Relaxed surfaces of LuSbS3 (P21/m)

Miller indices refer to the conventional cell with roughly a = 7.0 Å, b = 3.9 Å, c = 9.1 Å, beta = 91.0°. A slab's termination, or an adsorbate's site, needn't be the most stable one. Unless it was free, the lattice is the bulk crystal's, which may come from another functional.

A (001) slab (4 Lu, 12 S and 4 Sb atoms), relaxed in r2SCAN+D4:
20
Lattice="3.8552 0 0 0 6.955 0 0 0 30.5435" pbc="T T F"
S 0.964 0.721 7.607
S 2.891 4.086 7.595
Sb 0.964 2.896 8.84
Lu 2.891 6.461 8.995
S 0.964 5.449 10.577
S 2.891 1.496 10.783
Lu 0.964 0.484 12.371
Sb 2.891 4.046 12.5
S 0.964 2.864 13.746
S 2.891 6.215 13.747
S 0.964 0.629 16.797
S 2.891 3.98 16.797
Sb 0.964 2.798 18.044
Lu 2.891 6.36 18.172
S 0.964 5.348 19.76
S 2.891 1.395 19.967
Lu 0.964 0.382 21.549
Sb 2.891 3.948 21.704
S 0.964 2.758 22.949
S 2.891 6.123 22.936
